Relaxed crystal structures

UAuSi (P-6m2), relaxed in r2SCAN:
{"group": "P-6m2", "cell": {"a": 4.31, "c": 3.97}, "sites": [["U", "1a", 0, 0, 0], ["Au", "1d", "1/3", "2/3", 0.5], ["Si", "1f", "2/3", "1/3", 0.5]]}

TiBeSi (P-6m2), relaxed in PBE:
{"group": "P-6m2", "cell": {"a": 3.677, "c": 3.261}, "sites": [["Ti", "1a", 0, 0, 0], ["Be", "1d", "1/3", "2/3", 0.5], ["Si", "1f", "2/3", "1/3", 0.5]]}

GdPtSi (P-6m2), relaxed in r2SCAN:
{"group": "P-6m2", "cell": {"a": 4.153, "c": 4.101}, "sites": [["Gd", "1a", 0, 0, 0], ["Pt", "1d", "1/3", "2/3", 0.5], ["Si", "1f", "2/3", "1/3", 0.5]]}

YPtSi (Imm2), relaxed in r2SCAN:
{"group": "Imm2", "cell": {"a": 4.268, "b": 7.262, "c": 7.298}, "sites": [["Y", "2a", 0, 0, 0], ["Y", "2b", 0, 0.5, 0.0755], ["Pt", "4d", 0, 0.2102, 0.3681], ["Si", "4d", 0, 0.2942, 0.6989]]}

CePtSi (P-6m2), relaxed in r2SCAN:
{"group": "P-6m2", "cell": {"a": 4.199, "c": 4.159}, "sites": [["Ce", "1a", 0, 0, 0], ["Pt", "1d", "1/3", "2/3", 0.5], ["Si", "1f", "2/3", "1/3", 0.5]]}

YIrSi (P-6m2), relaxed in r2SCAN:
{"group": "P-6m2", "cell": {"a": 4.062, "c": 4.161}, "sites": [["Y", "1a", 0, 0, 0], ["Ir", "1d", "1/3", "2/3", 0.5], ["Si", "1f", "2/3", "1/3", 0.5]]}

YPdSi (P-6m2), relaxed in r2SCAN:
{"group": "P-6m2", "cell": {"a": 4.293, "c": 3.637}, "sites": [["Y", "1a", 0, 0, 0], ["Pd", "1d", "1/3", "2/3", 0.5], ["Si", "1f", "2/3", "1/3", 0.5]]}

CePtSi (P-6m2), relaxed in PBE:
{"group": "P-6m2", "cell": {"a": 4.273, "c": 3.913}, "sites": [["Ce", "1a", 0, 0, 0], ["Pt", "1d", "1/3", "2/3", 0.5], ["Si", "1f", "2/3", "1/3", 0.5]]}

ZrBeSi (P-6m2), relaxed in PBE:
{"group": "P-6m2", "cell": {"a": 3.737, "c": 3.621}, "sites": [["Zr", "1a", 0, 0, 0], ["Be", "1d", "1/3", "2/3", 0.5], ["Si", "1f", "2/3", "1/3", 0.5]]}
